Relaxed structures from a DFT study of Si on Hf's site near the interface of HfO2 on Si(001)

They can include metastable forms and reference structures, such as a clean host or a free molecule. Learned potentials proposed many of the starting structures, and made any amorphous part.

A periodic cell (H4Hf38O90Si105, charge -2), relaxed in r2SCAN:
237
Lattice="10.8885 0 0 0 10.8885 0 -0.3885 -0.5417 31.6355" pbc="T T T"
O 1.309 9.337 0.137
O 1.096 4.074 0.177
Si 7.619 8.384 0.387
Si 0.17 10.499 0.376
Si 5.334 10.706 0.431
Si 2.359 3.069 0.505
Si 10.824 5.164 0.606
Si 7.403 3.176 0.74
Si 5.789 4.979 0.724
Si 2.368 8.21 0.683
Si 1.228 1.31 1.688
Si 9.315 9.493 1.669
Si 6.503 1.331 1.851
Si 9.272 4.025 1.919
Si 3.929 4.101 1.906
Si 1.108 6.72 1.94
Si 6.673 6.795 1.898
Si 3.903 9.493 1.882
Si 7.998 -0.021 3.108
Si 10.702 2.604 3.143
Si 2.534 0.01 3.188
Si 5.26 8.12 3.235
Si 10.605 8.143 3.179
Si 5.173 2.654 3.279
Si 2.554 5.435 3.267
Si 8.025 5.469 3.299
Si 9.336 1.3 4.55
Si 1.166 4.011 4.542
Si 1.131 9.51 4.524
Si 6.649 9.513 4.535
Si 3.85 1.312 4.648
Si 6.596 4.058 4.577
Si 3.886 6.796 4.63
Si 9.362 6.806 4.659
Si 5.273 -0.043 5.929
Si 10.676 -0.042 5.93
Si 7.983 2.683 5.909
Si 10.736 5.402 5.934
Si 2.499 8.16 5.927
Si 2.501 2.69 5.968
Si 5.245 5.415 5.961
Si 7.97 8.165 5.954
Si 1.139 1.322 7.308
Si 6.624 1.326 7.304
Si 9.348 4.048 7.278
Si 3.881 4.052 7.331
Si 1.185 6.769 7.322
Si 6.614 6.793 7.305
Si 3.893 9.495 7.287
Si 9.331 9.502 7.333
Si 2.534 -0.029 8.628
Si 8 5.428 8.621
Si 7.971 -0.025 8.687
Si 5.258 2.682 8.666
Si 10.687 2.697 8.658
Si 2.54 5.42 8.699
Si 5.236 8.131 8.655
Si 10.694 8.125 8.671
Si 3.869 1.316 10.021
Si 9.341 1.35 10.037
Si 1.159 4.044 10.049
Si 6.643 4.084 9.987
Si 9.341 6.753 10.042
Si 1.195 9.497 10.007
Si 6.582 9.492 10.038
Si 3.917 6.775 10.06
Si 10.738 -0.011 11.344
Si 5.208 -0.032 11.388
Si 2.527 2.671 11.397
Si 7.998 2.753 11.356
Si 5.292 5.396 11.385
Si 10.713 5.414 11.416
Si 2.545 8.146 11.38
Si 7.933 8.089 11.364
Si 6.559 1.432 12.641
Si 9.339 9.491 12.604
Si 3.929 4.02 12.732
Si 1.179 1.319 12.803
Si 9.355 4.062 12.807
Si 6.615 6.728 12.816
Si 1.241 6.757 12.756
Si 3.867 9.486 12.805
Si 7.972 0.05 13.794
Si 10.676 8.142 13.947
Si 5.251 2.689 14.136
Si 2.65 5.4 14.092
Si 5.21 8.081 14.143
Si 2.524 -0.029 14.197
Si -0.134 2.726 14.171
Si 7.987 5.376 14.208
Si 6.663 9.612 15.152
Si 9.219 1.322 15.298
Si 9.464 6.774 15.415
Si 1.093 9.42 15.426
Si 1.312 4.096 15.528
Si 3.947 1.302 15.584
Si 6.578 4.02 15.604
Si 3.919 6.709 15.644
Si 8.109 8.362 16.408
Si 10.315 -0.275 16.543
Si 1.973 7.616 16.636
Si 0.333 5.872 16.704
Si 5.545 -0.007 16.753
Si 7.665 2.292 16.771
Si 2.912 2.973 16.903
Si 5.147 5.201 17.105
O 9.165 9.506 17.214
O 6.994 7.666 17.34
O 6.623 1.114 17.359
O 4.041 4.012 17.633
O 10.593 0.436 18.028
H 8.37 2.846 17.959
H 2.178 8.067 18.034
O 5.002 9.906 17.999
O -0.028 5.4 18.225
O 2.367 2.349 18.337
O 5.752 5.761 18.54
Hf 5.982 8.008 19.018
Hf 9.219 10.243 19.298
O 7.711 8.995 19.423
Hf 0.994 1.384 19.461
O 3.909 7.908 19.591
O 1.674 10.299 19.569
Hf 3.676 10.004 19.721
O 8.1 0.919 19.911
O 10.592 2.837 19.855
O 8.589 6.159 19.862
O 4.302 1.078 19.975
Hf 10.125 4.859 19.965
O 5.954 3.021 20.05
Hf 3.907 3.191 20.137
O 10.124 8.765 20.293
Hf 6.831 4.973 20.43
O 2.469 4.579 20.481
O 8.505 3.78 20.653
O 5.476 9.757 20.661
O 10.491 0.381 20.822
Hf 6.248 0.948 20.769
O 6.527 7.144 20.753
O 4.807 5.089 21.035
O 2.064 1.98 21.09
Hf 3.322 6.637 21.126
Hf 8.403 7.854 21.172
Hf 9.236 2.025 21.418
Hf 0.824 9.591 21.522
O 0.35 5.255 21.567
O 1.503 7.656 21.58
O 2.887 10.115 21.684
O 7.659 9.893 21.883
O 7.326 1.972 22.192
O 3.995 2.938 22.222
Hf 1.681 3.802 22.297
O 4.414 7.685 22.325
O 9.151 6.331 22.426
O 6.894 4.931 22.489
O 5.268 0.527 22.639
Hf 3.245 0.912 22.733
O -0.217 2.827 22.668
Hf 5.73 9.105 22.746
O 10.171 8.695 22.821
O 3.017 5.477 22.922
Hf 0.168 6.737 23.015
Hf 4.995 4.571 23.18
O 7.436 7.957 23.247
O 0.946 -0.28 23.444
O 9.225 0.801 23.45
O 2.04 2.238 23.719
Hf 8.653 9.767 23.703
Hf 7.853 5.994 24.015
Hf 6.833 1.479 24.1
O 0.882 4.999 24.096
Hf 0.22 1.532 24.227
O 1.662 7.741 24.344
O 5.871 3.206 24.401
O 6.704 10.35 24.382
O 3.359 -0.245 24.459
O 5.752 5.979 24.509
O 5.015 8.556 24.755
O 9.975 6.65 24.866
O 3.654 4.272 25.03
Hf 2.621 6.017 24.963
O 8.587 4.379 25.122
Hf 1.694 9.597 25.252
O 5.265 1.265 25.622
O 8.851 9.617 25.688
O 8.035 1.549 25.751
O 0.432 2.796 25.847
Hf 10.527 4.781 25.817
O 7.689 6.999 25.868
Hf 4.824 10.232 25.893
O 1.008 0.553 25.962
Hf 5.709 7.222 26.124
Hf 4.531 3.012 26.227
O 3.669 6.834 26.514
O 1.428 5.677 26.572
Hf 9.44 7.803 26.575
O 0.345 8.817 26.648
O 3.095 9.474 26.76
Hf 7.808 3.301 26.863
O 5.968 4.25 26.865
O 6.233 9.136 27.055
Si 1.136 1.762 27.183
O 2.717 2.448 27.154
Hf 8.068 -0.086 27.308
O 9.666 3.614 27.306
O 9.989 6.088 27.599
O 9.819 0.524 27.806
O 4.562 0.254 27.945
O 7.107 1.712 28.009
Hf 2.355 6.635 28.149
O 6.128 6.72 28.141
O 8.961 8.927 28.214
O 1.527 0.365 28.367
O 0.727 2.808 28.495
O 3.697 5.227 28.606
Hf -0.077 9.878 28.612
O 4.75 2.92 28.741
O 7.781 4.29 28.798
Hf 3.136 9.924 28.781
Hf 5.869 4.873 28.904
O 1.639 8.5 28.925
Hf 2.615 3.503 29.027
Hf 10.173 4.613 28.964
O 6.973 -0.453 29.187
O 1.273 5.212 29.208
O 4.361 8.417 29.231
Hf 6.351 8.479 29.187
Hf 5.672 1.137 29.275
O 7.477 7.363 30.492
O 10.31 10.34 30.483
O 4.418 -0.038 30.636
O 2.705 2.426 30.681
O 5.299 4.871 30.799
O 9.756 5.085 30.849
H 7.213 2.288 30.89
H 2.631 7.005 31.147
O 6.061 9.015 31.564

A periodic cell (H4Hf38O90Si105), relaxed in r2SCAN:
237
Lattice="10.8885 0 0 0 10.8885 0 -0.3885 -0.5417 31.6355" pbc="T T T"
O 6.593 9.526 0.016
O 1.362 9.324 0.101
O 1.119 4.107 0.216
Si 7.739 8.341 0.418
Si 0.168 10.436 0.374
Si 2.342 3.031 0.476
Si 5.471 10.673 0.484
Si 7.489 3.205 0.726
Si 0.019 5.223 0.703
Si 2.426 8.209 0.676
Si 5.863 5.025 0.75
Si 1.231 1.285 1.665
Si 9.391 9.446 1.736
Si 3.976 4.073 1.838
Si 6.612 1.345 1.86
Si 9.329 4.039 1.949
Si 3.973 9.48 1.875
Si 1.214 6.742 2.01
Si 6.766 6.787 1.961
Si 8.071 -0.025 3.129
Si 10.748 2.59 3.145
Si 2.579 0.001 3.159
Si 5.236 2.66 3.247
Si 5.32 8.117 3.247
Si 10.683 8.13 3.238
Si 2.652 5.407 3.267
Si 8.098 5.46 3.35
Si 1.227 4.002 4.525
Si 1.202 9.516 4.535
Si 6.7 9.518 4.536
Si 3.903 1.314 4.607
Si 9.394 1.296 4.561
Si 6.642 4.049 4.578
Si 3.958 6.78 4.631
Si 9.428 6.796 4.691
Si 5.316 -0.041 5.915
Si 10.738 -0.045 5.937
Si 8.023 2.674 5.911
Si 10.801 5.381 5.942
Si 2.557 8.148 5.924
Si 2.556 2.683 5.95
Si 5.304 5.402 5.971
Si 8.017 8.166 5.958
Si 1.195 1.326 7.298
Si 6.66 1.323 7.297
Si 3.925 4.044 7.321
Si 9.391 4.04 7.269
Si 1.235 6.763 7.317
Si 6.664 6.79 7.301
Si 3.94 9.493 7.272
Si 9.379 9.501 7.326
Si 2.577 -0.034 8.623
Si 8.041 5.419 8.619
Si 5.279 8.13 8.648
Si 8.01 -0.033 8.683
Si 5.296 2.678 8.667
Si 10.732 2.693 8.651
Si 2.582 5.41 8.697
Si 10.735 8.119 8.668
Si 3.904 1.313 10.014
Si 9.379 1.348 10.02
Si 1.194 4.039 10.041
Si 6.678 4.079 9.98
Si 9.373 6.749 10.03
Si 3.954 6.774 10.044
Si 1.231 9.496 9.992
Si 6.619 9.485 10.028
Si -0.117 -0.014 11.341
Si 5.24 -0.043 11.387
Si 2.555 2.668 11.398
Si 8.03 2.746 11.351
Si 5.322 5.394 11.382
Si 10.735 5.404 11.413
Si 2.576 8.146 11.372
Si 7.959 8.082 11.365
Si 6.59 1.425 12.631
Si 9.363 9.493 12.59
Si 3.946 4.03 12.725
Si 1.25 6.769 12.732
Si 1.202 1.319 12.798
Si 9.373 4.055 12.801
Si 6.633 6.726 12.813
Si 3.89 9.482 12.797
Si 7.993 0.043 13.813
Si 10.694 8.148 13.962
Si 5.273 2.692 14.136
Si 2.653 5.408 14.097
Si 5.225 8.081 14.149
Si 2.546 -0.035 14.2
Si -0.121 2.718 14.173
Si 8 5.366 14.209
Si 6.68 9.6 15.158
Si 9.242 1.317 15.309
Si 9.466 6.767 15.412
Si 1.12 9.419 15.439
Si 1.313 4.089 15.517
Si 3.959 1.306 15.572
Si 6.595 4.019 15.608
Si 3.921 6.721 15.642
Si 8.107 8.342 16.432
Si 10.321 10.596 16.567
Si 0.336 5.866 16.708
Si 1.98 7.614 16.661
Si 5.548 -0.007 16.757
Si 7.682 2.294 16.791
Si 2.903 2.962 16.901
Si 5.139 5.199 17.099
O 9.171 9.483 17.205
O 6.632 1.114 17.34
O 6.96 7.644 17.311
O 4.028 4.012 17.597
O 10.569 0.424 18.034
H 8.38 2.843 17.98
O 4.989 9.911 17.978
H 2.144 8.035 18.07
O -0.018 5.413 18.219
O 2.344 2.336 18.313
O 5.731 5.762 18.522
Hf 5.952 8.014 19.008
Hf 9.189 10.234 19.311
O 7.69 8.982 19.376
Hf 0.973 1.384 19.465
O 3.882 7.922 19.556
O 1.649 10.288 19.554
Hf 3.653 10.015 19.721
O 10.553 2.832 19.781
O 8.575 6.154 19.833
O 8.061 0.922 19.865
O 4.278 1.085 19.935
Hf 10.106 4.853 19.95
O 5.926 3.029 20.035
Hf 3.878 3.199 20.132
O 10.1 8.749 20.283
O 2.427 4.582 20.428
Hf 6.81 4.981 20.41
O 8.478 3.785 20.617
O 5.46 9.748 20.637
O 6.503 7.141 20.716
O 10.46 0.376 20.807
Hf 6.213 0.953 20.754
O 4.768 5.101 20.988
O 2.031 1.968 21.082
Hf 3.267 6.639 21.083
Hf 8.381 7.833 21.156
Hf 9.181 2.025 21.352
O 0.317 5.248 21.548
O 1.468 7.653 21.546
Hf 0.809 9.573 21.496
O 2.888 10.111 21.672
O 7.666 9.875 21.82
O 7.309 1.957 22.155
O 3.927 2.979 22.195
Hf 1.66 3.81 22.284
O 4.404 7.643 22.302
O 9.128 6.327 22.426
O 6.875 5 22.451
O 5.23 0.532 22.602
O -0.245 2.804 22.579
Hf 3.225 0.915 22.736
Hf 5.69 9.095 22.721
O 10.152 8.681 22.818
O 2.898 5.533 22.851
Hf 0.141 6.716 23.002
Hf 4.957 4.643 23.103
O 7.395 7.948 23.202
O 0.955 -0.31 23.389
O 9.158 0.804 23.424
O 1.996 2.258 23.723
Hf 8.61 9.753 23.652
Hf 7.82 6.007 24.038
Hf 0.177 1.476 24.069
Hf 6.891 1.483 24.112
O 0.8 4.949 24.104
O 5.876 3.201 24.185
O 1.619 7.744 24.338
O 6.692 10.344 24.305
O 3.333 -0.186 24.482
O 5.755 5.959 24.546
O 3.65 4.335 24.816
O 4.963 8.58 24.754
Hf 2.553 6.006 24.947
O 9.931 6.621 24.859
O 8.476 4.431 25.306
Hf 1.702 9.591 25.261
O 5.35 1.263 25.593
O -0.135 2.638 25.728
O 8.851 9.737 25.652
O 8.001 1.582 25.836
O 7.645 7.132 25.801
O 0.932 0.533 25.917
Hf 10.441 4.789 25.86
Hf 4.823 10.271 25.903
Hf 4.608 3.083 25.974
Hf 5.659 7.243 26.133
O 1.342 5.594 26.512
O 3.616 6.722 26.535
Hf 9.414 7.93 26.464
O 0.358 8.852 26.653
O 3.104 9.453 26.759
Si 0.23 1.569 27.011
Hf 7.844 3.28 27.045
O 5.973 4.089 26.985
O 6.249 9.189 27.04
O 3.211 2.767 27.221
Hf 8.061 -0.118 27.387
O 9.749 3.706 27.576
O 9.883 6.293 27.586
O 9.997 0.535 27.704
O 4.565 0.249 27.993
O 6.095 6.694 28.109
O 7.27 1.686 28.19
O 0.922 2.321 28.206
Hf 2.226 6.388 28.16
O 8.939 8.97 28.159
O 3.61 5.14 28.794
Hf 0.086 9.631 28.76
Hf 3.247 9.767 28.789
O 7.753 4.448 28.908
O 1.652 8.188 28.898
O 1.601 -0.101 29.035
Hf 2.482 3.311 28.956
Hf 5.697 4.85 29.026
O 1.043 4.945 29.054
Hf 9.735 5.034 29.081
Hf 6.46 8.415 29.206
O 7.029 10.373 29.209
O 4.978 2.933 29.349
Hf 5.683 1.095 29.366
O 4.515 8.395 29.445
O 7.637 7.354 30.513
O 10.122 10.127 30.507
O 2.58 2.26 30.648
O 4.558 -0.044 30.731
H 7.422 2.291 30.927
O 5.413 5.19 30.928
O 9.834 5.342 31.037
H 2.667 6.951 31.166

A periodic cell (H4Hf38O90Si105), relaxed in r2SCAN:
237
Lattice="10.8885 0 0 0 10.8885 0 -0.3885 -0.5417 31.6355" pbc="T T T"
O 1.327 9.34 0.124
O 1.111 4.071 0.175
Si 7.647 8.393 0.367
Si 0.184 10.497 0.352
Si 5.369 10.722 0.411
Si 2.375 3.065 0.48
Si 10.836 5.162 0.583
Si 2.392 8.211 0.646
Si 7.432 3.177 0.714
Si 5.811 4.974 0.7
Si 1.244 1.309 1.662
Si 9.338 9.493 1.653
Si 6.533 1.338 1.835
Si 3.928 9.495 1.844
Si 9.289 4.024 1.9
Si 3.949 4.097 1.879
Si 1.129 6.722 1.904
Si 6.693 6.795 1.868
Si 8.018 -0.02 3.088
Si 10.722 2.602 3.119
Si 2.554 0.005 3.154
Si 2.571 5.434 3.234
Si 5.278 8.122 3.202
Si 10.631 8.142 3.152
Si 5.196 2.657 3.254
Si 8.041 5.469 3.272
Si 9.354 1.302 4.522
Si 1.184 4.012 4.509
Si 6.613 4.061 4.548
Si 1.153 9.51 4.49
Si 6.665 9.513 4.504
Si 3.87 1.31 4.61
Si 3.903 6.798 4.591
Si 9.381 6.806 4.622
Si 5.291 -0.045 5.901
Si 10.697 -0.045 5.901
Si 2.519 2.691 5.935
Si 7.996 2.686 5.884
Si 5.259 5.414 5.932
Si 10.752 5.399 5.907
Si 2.514 8.161 5.898
Si 7.986 8.165 5.924
Si 9.36 4.05 7.248
Si 1.158 1.324 7.273
Si 6.637 1.328 7.275
Si 3.895 4.051 7.298
Si 1.198 6.77 7.291
Si 6.628 6.792 7.271
Si 3.906 9.496 7.255
Si 9.348 9.501 7.3
Si 2.547 -0.027 8.607
Si 5.271 2.684 8.646
Si 10.704 2.698 8.632
Si 8.007 5.426 8.6
Si 5.25 8.133 8.631
Si 10.707 8.127 8.65
Si 7.987 -0.028 8.664
Si 2.552 5.417 8.675
Si 3.882 1.319 10
Si 9.358 1.35 10.008
Si 1.172 4.042 10.025
Si 6.654 4.081 9.968
Si 3.93 6.775 10.03
Si 9.348 6.754 10.014
Si 1.208 9.499 9.981
Si 6.596 9.489 10.012
Si -0.136 -0.01 11.335
Si 8.012 2.75 11.343
Si 5.222 -0.037 11.376
Si 2.537 2.674 11.389
Si 5.301 5.397 11.374
Si 10.715 5.409 11.4
Si 7.94 8.088 11.356
Si 2.558 8.15 11.364
Si 6.577 1.426 12.628
Si 9.348 9.493 12.589
Si 3.931 4.032 12.723
Si 1.235 6.769 12.727
Si 1.189 1.322 12.794
Si 9.36 4.06 12.795
Si 6.619 6.729 12.807
Si 3.878 9.485 12.791
Si 7.982 0.044 13.816
Si 10.683 8.147 13.966
Si 5.265 2.695 14.136
Si 2.643 5.412 14.099
Si 5.215 8.085 14.148
Si 2.538 -0.031 14.199
Si -0.13 2.726 14.172
Si 7.992 5.372 14.211
Si 6.676 9.597 15.165
Si 9.237 1.32 15.311
Si 9.463 6.767 15.427
Si 1.114 9.419 15.441
Si 1.31 4.09 15.525
Si 3.958 1.305 15.575
Si 6.59 4.022 15.613
Si 3.917 6.722 15.647
Si 8.11 8.35 16.448
Si 10.327 -0.28 16.576
Si 0.333 5.859 16.732
Si 1.977 7.616 16.671
Si 5.546 -0.011 16.768
Si 7.678 2.294 16.797
Si 2.909 2.963 16.909
Si 5.143 5.205 17.117
O 9.176 9.495 17.214
O 6.633 1.11 17.348
O 6.97 7.661 17.341
O 4.032 4.017 17.592
O 10.589 0.436 18.041
H 8.38 2.844 17.985
O 4.99 9.906 17.987
H 2.163 8.047 18.074
O -0.011 5.391 18.241
O 2.355 2.327 18.314
O 5.737 5.758 18.544
Hf 5.978 8.004 19.055
Hf 9.226 10.24 19.327
O 7.723 8.984 19.411
Hf 1.006 1.385 19.489
O 3.907 7.898 19.585
O 1.673 10.291 19.56
Hf 3.672 10 19.735
O 8.589 6.145 19.847
O 8.109 0.921 19.904
O 10.597 2.833 19.855
O 4.322 1.065 19.962
O 5.975 3.013 20.04
Hf 10.125 4.853 19.994
Hf 3.935 3.178 20.198
O 10.136 8.75 20.295
O 2.484 4.561 20.49
Hf 6.843 4.955 20.451
O 5.49 9.729 20.641
O 8.519 3.774 20.681
O 10.498 0.373 20.828
Hf 6.261 0.917 20.772
O 6.535 7.13 20.762
O 2.086 1.97 21.099
O 4.821 5.069 21.052
Hf 3.326 6.622 21.137
Hf 8.415 7.846 21.177
Hf 9.24 2.013 21.438
Hf 0.832 9.577 21.53
O 0.367 5.252 21.573
O 1.515 7.647 21.583
O 2.896 10.105 21.679
O 7.67 9.893 21.866
O 7.322 1.957 22.189
O 4.03 2.907 22.25
Hf 1.685 3.797 22.314
O 4.418 7.68 22.32
O 9.16 6.322 22.411
O 6.907 4.92 22.497
O 5.271 0.489 22.631
O -0.207 2.823 22.668
Hf 3.246 0.887 22.758
O 10.178 8.69 22.82
Hf 5.736 9.093 22.752
O 3.032 5.462 22.928
Hf 0.176 6.733 23.022
Hf 5.014 4.559 23.206
O 7.451 7.958 23.238
O 0.964 -0.287 23.437
O 9.238 0.796 23.431
O 2.045 2.231 23.724
Hf 8.66 9.767 23.7
Hf 7.864 5.995 24.013
Hf 6.826 1.474 24.097
O 0.889 4.989 24.092
Hf 0.226 1.52 24.229
O 1.665 7.727 24.345
O 5.921 3.222 24.435
O 6.716 10.342 24.386
O 3.359 -0.274 24.459
O 5.758 5.985 24.502
O 5.023 8.549 24.749
O 9.976 6.645 24.857
O 3.667 4.257 25.036
Hf 2.631 6.004 24.966
O 8.597 4.377 25.1
Hf 1.698 9.582 25.257
O 5.233 1.264 25.578
O 8.042 1.544 25.73
O 8.879 9.618 25.678
O 0.427 2.781 25.843
Hf 10.53 4.767 25.808
O 7.691 6.995 25.864
Hf 4.835 10.226 25.888
O 1.01 0.537 25.959
Hf 5.709 7.216 26.123
Hf 4.529 3.001 26.25
O 3.667 6.827 26.516
O 1.428 5.655 26.562
Hf 9.439 7.795 26.572
O 0.356 8.794 26.663
Hf 7.795 3.313 26.822
O 3.107 9.459 26.757
O 5.96 4.277 26.856
O 6.25 9.14 27.042
Si 1.123 1.749 27.185
O 2.702 2.446 27.152
Hf 8.081 -0.072 27.288
O 9.651 3.599 27.285
O 9.988 6.074 27.582
O 9.835 0.524 27.793
O 4.564 0.264 27.922
O 7.096 1.726 27.968
Hf 2.325 6.619 28.139
O 6.13 6.732 28.139
O 8.955 8.926 28.206
O 1.53 0.358 28.364
O 0.709 2.8 28.493
O 3.682 5.237 28.618
Hf -0.069 9.871 28.596
O 4.743 2.93 28.701
O 7.785 4.3 28.78
Hf 3.147 9.916 28.764
Hf 10.141 4.596 28.945
Hf 5.871 4.884 28.881
O 1.66 8.492 28.93
Hf 2.599 3.507 29.012
O 6.989 -0.425 29.168
Hf 5.672 1.149 29.245
O 1.25 5.203 29.201
Hf 6.398 8.499 29.163
O 4.418 8.475 29.263
O 7.511 7.372 30.48
O 10.308 10.336 30.47
O 4.453 0.006 30.644
O 2.717 2.421 30.663
O 5.307 4.859 30.783
O 9.746 5.073 30.842
H 7.259 2.287 30.874
H 2.653 7.002 31.116
O 6.106 9.038 31.57

A periodic cell (H4Hf38O90Si105), relaxed in r2SCAN:
237
Lattice="10.8885 0 0 0 10.8885 0 -0.3885 -0.5417 31.6355" pbc="T T T"
O 1.33 9.356 0.119
O 1.117 4.098 0.197
Si 7.678 8.419 0.364
Si 0.184 10.511 0.353
Si 5.419 10.764 0.432
Si 2.361 3.063 0.497
Si 10.825 5.17 0.596
Si 2.398 8.229 0.644
Si 7.439 3.189 0.735
Si 5.808 4.976 0.711
Si 1.235 1.316 1.678
Si 9.354 9.506 1.67
Si 3.944 9.518 1.829
Si 6.558 1.358 1.877
Si 9.294 4.03 1.924
Si 3.95 4.093 1.886
Si 1.132 6.738 1.901
Si 6.703 6.81 1.854
Si 8.036 -0.012 3.113
Si 10.722 2.608 3.14
Si 2.563 0.012 3.155
Si 2.572 5.442 3.232
Si 5.286 8.136 3.192
Si 10.643 8.152 3.164
Si 5.201 2.67 3.275
Si 8.04 5.485 3.278
Si 9.363 1.308 4.547
Si 1.189 4.023 4.517
Si 1.165 9.52 4.5
Si 6.669 9.518 4.511
Si 3.872 1.316 4.62
Si 6.617 4.077 4.561
Si 3.909 6.808 4.585
Si 9.385 6.816 4.629
Si 5.294 -0.04 5.908
Si 10.709 -0.04 5.916
Si 2.522 2.699 5.943
Si 7.998 2.696 5.896
Si 5.26 5.428 5.939
Si 10.753 5.407 5.913
Si 2.523 8.167 5.903
Si 7.989 8.172 5.932
Si 1.164 1.333 7.286
Si 6.639 1.335 7.283
Si 3.898 4.06 7.305
Si 9.364 4.058 7.258
Si 1.203 6.777 7.296
Si 6.631 6.801 7.28
Si 3.911 9.501 7.264
Si 9.352 9.507 7.308
Si 2.552 -0.022 8.616
Si 10.707 2.704 8.642
Si 8.009 5.431 8.609
Si 5.254 8.139 8.64
Si 7.989 -0.022 8.671
Si 5.273 2.691 8.654
Si 2.553 5.423 8.682
Si 10.71 8.131 8.658
Si 3.885 1.325 10.008
Si 9.359 1.355 10.016
Si 1.174 4.047 10.034
Si 6.655 4.086 9.976
Si 3.932 6.78 10.038
Si 9.35 6.759 10.021
Si 1.21 9.504 9.989
Si 6.599 9.495 10.02
Si -0.135 -0.006 11.342
Si 5.224 -0.033 11.384
Si 2.538 2.678 11.397
Si 8.013 2.753 11.351
Si 5.301 5.4 11.382
Si 10.716 5.412 11.408
Si 7.941 8.092 11.364
Si 2.559 8.153 11.371
Si 6.578 1.429 12.637
Si 9.349 9.496 12.596
Si 3.932 4.034 12.732
Si 1.236 6.772 12.734
Si 1.19 1.325 12.802
Si 9.36 4.063 12.803
Si 6.62 6.731 12.814
Si 3.879 9.488 12.797
Si 7.982 0.045 13.825
Si 10.682 8.149 13.972
Si 5.264 2.696 14.145
Si 2.641 5.412 14.107
Si 2.538 -0.029 14.205
Si -0.132 2.728 14.18
Si 7.991 5.373 14.219
Si 5.215 8.086 14.154
Si 6.675 9.596 15.173
Si 9.235 1.322 15.319
Si 9.463 6.769 15.432
Si 1.114 9.421 15.446
Si 1.308 4.09 15.533
Si 3.956 1.305 15.583
Si 6.588 4.023 15.622
Si 3.916 6.723 15.653
Si 8.11 8.35 16.456
Si 10.328 -0.278 16.581
Si 0.332 5.86 16.739
Si 1.976 7.618 16.676
Si 5.544 -0.014 16.774
Si 7.675 2.293 16.806
Si 2.905 2.959 16.918
Si 5.137 5.203 17.124
O 9.177 9.496 17.221
O 6.632 1.106 17.355
O 6.977 7.661 17.356
O 4.025 4.017 17.594
O 10.59 0.439 18.046
H 8.376 2.841 17.995
O 4.987 9.899 17.992
H 2.16 8.051 18.079
O -0.016 5.396 18.249
O 2.351 2.318 18.32
O 5.729 5.758 18.55
Hf 5.964 8.002 19.059
Hf 9.227 10.24 19.327
O 7.709 8.998 19.428
Hf 1.003 1.386 19.499
O 3.893 7.885 19.595
O 1.661 10.286 19.569
Hf 3.662 9.993 19.737
O 8.111 0.919 19.904
O 10.596 2.835 19.865
O 8.584 6.151 19.86
O 4.329 1.053 19.967
O 5.973 3.012 20.045
Hf 10.119 4.855 20
Hf 3.942 3.162 20.231
O 10.118 8.749 20.311
O 2.476 4.543 20.51
Hf 6.829 4.949 20.457
O 5.471 9.709 20.649
O 8.514 3.777 20.691
O 10.492 0.372 20.831
Hf 6.267 0.878 20.781
O 6.521 7.124 20.759
O 2.087 1.958 21.116
O 4.81 5.056 21.071
Hf 3.318 6.606 21.151
Hf 8.394 7.845 21.174
Hf 9.232 2.011 21.442
Hf 0.831 9.575 21.533
O 0.352 5.255 21.583
O 1.502 7.642 21.596
O 2.902 10.094 21.678
O 7.615 9.942 21.892
O 7.311 1.953 22.188
O 4.046 2.881 22.279
Hf 1.665 3.791 22.324
O 4.404 7.669 22.332
O 9.143 6.344 22.421
O 6.894 4.941 22.5
O 5.261 0.481 22.641
O -0.213 2.811 22.67
Hf 3.227 0.876 22.777
O 10.163 8.711 22.843
Hf 5.693 9.099 22.774
O 3.023 5.437 22.95
Hf 0.161 6.739 23.034
Hf 5.019 4.536 23.242
O 7.423 7.98 23.234
O 1 -0.289 23.418
O 9.238 0.786 23.431
O 2.037 2.235 23.747
Hf 8.629 9.775 23.704
Hf 7.832 6.024 24.011
Hf 6.778 1.488 24.081
O 0.854 4.974 24.098
Hf 0.223 1.498 24.232
O 3.376 -0.317 24.447
O 1.654 7.7 24.352
O 6.668 10.346 24.439
O 6.021 3.266 24.464
O 5.73 5.988 24.516
O 4.999 8.528 24.767
O 9.953 6.662 24.869
Hf 2.603 5.965 24.976
O 3.649 4.217 25.064
O 8.566 4.402 25.063
Hf 1.718 9.569 25.252
O 5.132 1.314 25.535
O 8.002 1.543 25.727
O 8.884 9.666 25.69
Hf 10.478 4.748 25.807
O 1.014 0.494 25.944
O 0.282 2.714 25.866
O 7.659 7.016 25.879
Hf 4.88 10.235 25.879
Hf 5.664 7.205 26.151
Hf 4.369 2.947 26.357
O 3.611 6.802 26.539
O 1.378 5.601 26.558
Hf 9.427 7.812 26.562
Hf 7.679 3.36 26.735
O 0.379 8.75 26.673
O 3.133 9.454 26.757
O 5.831 4.274 26.872
O 6.219 9.118 27.06
O 2.525 2.437 27.207
Hf 8.199 0.022 27.302
Si 0.858 1.647 27.265
O 9.531 3.623 27.263
O 9.934 6.096 27.586
O 10.045 0.626 27.694
O 4.586 0.289 27.902
O 7.149 1.775 27.981
Hf 2.228 6.571 28.137
O 6.051 6.748 28.179
O 9.009 9.03 28.186
O 1.526 0.329 28.415
O 0.542 2.779 28.563
O 3.574 5.204 28.65
Hf 0.002 9.814 28.624
O 4.67 2.904 28.682
Hf 3.174 9.926 28.722
O 7.707 4.354 28.757
Hf 10.001 4.591 28.945
Hf 5.781 4.888 28.879
O 1.667 8.488 28.94
Hf 2.449 3.474 29.029
O 7.032 -0.39 29.123
Hf 5.696 1.176 29.237
O 1.134 5.187 29.196
Hf 6.404 8.536 29.164
O 4.448 8.565 29.363
O 7.553 7.428 30.469
O 10.304 10.335 30.463
O 4.556 0.104 30.681
O 2.658 2.379 30.665
O 5.276 4.841 30.791
H 7.262 2.288 30.894
O 9.691 5.046 30.867
H 2.648 7.013 31.11
O 6.155 9.082 31.588
